Relaxed structures from a DFT study of these cases:
- the reaction ZrBr* + F* + HBr(g) → ZrBr2* + HF(g) at a top Zr atom (originally bonded to already come out onto the surface, 6.4 Å from its site, and has 6 F) on fluorinated monoclinic ZrO2(-111), with 18.0 F per nm²
- the reaction ZrBr2* + 2 F* → Zr vacancy + ZrF2Br2(g) at a top Zr atom (originally bonded to already come out onto the surface, 6.4 Å from its site, and has 6 F) on fluorinated monoclinic ZrO2(-111), with 18.0 F per nm²
- the reaction Zr* + 4 F* → Zr vacancy + ZrF4(g) at a top Zr atom (originally bonded to already come out onto the surface, 6.4 Å from its site, and has 6 F) on fluorinated monoclinic ZrO2(-111), with 18.0 F per nm²
- the reaction Zr* + 4 F* + 2 HBr(g) → Zr vacancy + ZrF2Br2(g) + 2 HF(g) at a top Zr atom (originally bonded to already come out onto the surface, 6.4 Å from its site, and has 6 F) on fluorinated monoclinic ZrO2(-111), with 18.0 F per nm²
- the reaction ZrBr* + F* + SiBr4(g) → ZrBr2* + SiFBr3(g) at a top Zr atom (originally bonded to already come out onto the surface, 6.4 Å from its site, and has 6 F) on fluorinated monoclinic ZrO2(-111), with 18.0 F per nm²
- the reaction Zr* + 4 F* + 2 SiBr4(g) → Zr vacancy + ZrF2Br2(g) + 2 SiFBr3(g) at a top Zr atom (originally bonded to already come out onto the surface, 6.4 Å from its site, and has 6 F) on fluorinated monoclinic ZrO2(-111), with 18.0 F per nm²
- a top Zr atom (originally bonded to already come out onto the surface, 6.4 Å from its site, and has 6 F) carrying 1 Br (the surface has 1 F fewer) on fluorinated monoclinic ZrO2(-111), with 18.0 F per nm²
- a top Zr atom (originally bonded to already come out onto the surface, 6.4 Å from its site, and has 6 F) carrying 2 Br (the surface has 2 F fewer) on fluorinated monoclinic ZrO2(-111), with 18.0 F per nm²

They can include metastable forms and reference structures, such as a clean host or a free molecule. Learned potentials proposed many of the starting structures, and made any amorphous part.

A slab (Br2F46O48Zr36), relaxed in r2SCAN+rVV10 with the first 48 atoms held:
132
Lattice="11.9703 0 0 -4.9808 11.1149 0 0 0 30" pbc="T T F"
F 9.416 1.998 6.005
F 3.769 5.708 6.004
F -1.879 9.416 6
F 6.556 1.361 6.582
F 0.907 5.067 6.582
F 7.224 8.771 6.582
F 2.499 2.951 6.812
F 8.819 6.657 6.812
F 3.168 10.36 6.813
F -0.054 2.424 6.918
F 6.268 6.127 6.92
F 0.618 9.832 6.919
F 1.662 0.015 7.116
F 7.983 3.722 7.116
F 2.332 7.427 7.116
F 10.669 0.321 7.457
F 5.018 4.027 7.457
F -0.633 7.733 7.457
Zr 9.733 2.516 7.792
Zr 4.082 6.221 7.793
Zr -1.568 9.925 7.79
O 4.276 0.652 7.855
O -1.375 4.358 7.854
O 4.945 8.062 7.856
Zr 6.382 0.217 8.083
Zr 0.73 3.923 8.081
Zr 7.05 7.628 8.082
Zr 3.832 2.529 8.253
Zr -1.818 6.235 8.253
Zr 4.502 9.94 8.254
F 8.421 0.907 8.529
F 2.77 4.612 8.528
F -2.88 8.319 8.529
Zr 0.496 0.382 8.725
Zr 6.815 4.087 8.724
Zr 1.165 7.793 8.724
F 1.828 2.098 8.913
F 8.149 5.802 8.914
F 2.499 9.507 8.915
O 5.924 2.207 8.965
O 0.273 5.912 8.964
O 6.593 9.617 8.966
O -0.662 2.122 9.224
O 5.658 5.827 9.225
O 0.008 9.533 9.225
O 8.57 3.279 9.473
O 2.92 6.984 9.473
O -2.73 10.69 9.473
O 3.828 2.941 10.208
O -1.818 6.656 10.2
O 4.526 10.384 10.207
O 6.657 0.232 10.507
O 0.974 3.878 10.505
O 7.351 7.655 10.537
O 0.238 0.302 10.832
O 6.555 3.996 10.831
O 0.875 7.729 10.83
Zr 5.558 2.013 11.087
Zr -0.09 5.716 11.124
Zr 6.222 9.422 11.133
O 4.245 0.472 11.322
Zr -0.291 2.342 11.289
Zr 6.023 6.061 11.333
O 4.944 7.861 11.269
O -1.396 4.135 11.374
Zr 0.388 9.773 11.363
O 4.077 5.427 11.53
Zr 2.943 7.23 11.535
Zr -2.68 10.966 11.539
O 9.718 1.735 11.608
Zr 8.607 3.558 11.562
O -1.581 9.149 11.604
Zr 8.432 0.14 11.772
Zr 2.755 3.907 11.794
Zr -2.875 7.564 11.778
O 2.443 9.328 12.04
O 8.059 5.625 12.092
O 1.76 1.892 12.153
O 1.684 5.674 12.153
O 7.289 1.939 12.343
O -3.986 9.402 12.397
O 4.581 3.004 12.667
O -1.204 6.582 12.671
O 5.201 10.34 12.697
F -0.264 2.507 13.41
O 0.485 10.156 13.433
O 5.911 6.168 13.45
O 3.495 7.587 13.559
O 8.735 3.702 13.685
O -2.291 11.095 13.684
O 2.458 3.73 13.928
O -3.255 7.416 13.932
O 8.136 0.013 13.972
F 0.783 7.607 13.967
Zr 7.732 5.458 14.208
Zr 2.19 9.145 14.153
Zr 1.484 1.716 14.261
F 0.091 5.064 14.3
O 0.219 0.104 14.497
Zr 7.779 2.101 14.544
F 6.212 8.747 14.54
F 5.668 1.392 14.608
Zr 4.584 3.36 14.576
Zr -1.131 6.88 14.639
Zr -3.512 9.446 14.598
Zr 5.233 10.737 14.686
O 6.518 3.792 14.814
F 9.836 1.602 14.976
O -1.484 8.84 15.045
Zr 4.761 6.999 15.064
Zr -0.64 10.734 15.188
O 3.992 5.141 15.338
F 3.389 1.846 15.367
F 3.926 9.202 15.422
Zr 1.779 5.117 15.534
F -2.494 5.575 15.484
F 2.539 7.072 15.75
F 0.967 2.978 15.772
F 6.726 6.338 15.775
F 1.119 9.624 15.816
F -2.635 10.814 16.021
F 0.138 6.406 16.231
F 7.659 1.778 16.415
F 7.815 8.855 16.43
F 5.714 10.497 16.671
F 4.768 0.306 16.903
F 2.062 4.669 17.324
Br 4.892 7.524 17.718
F 0.848 0.02 18.27
Zr 6.828 9.54 18.315
Br 8.354 7.95 19.512
F 5.567 10.024 19.624
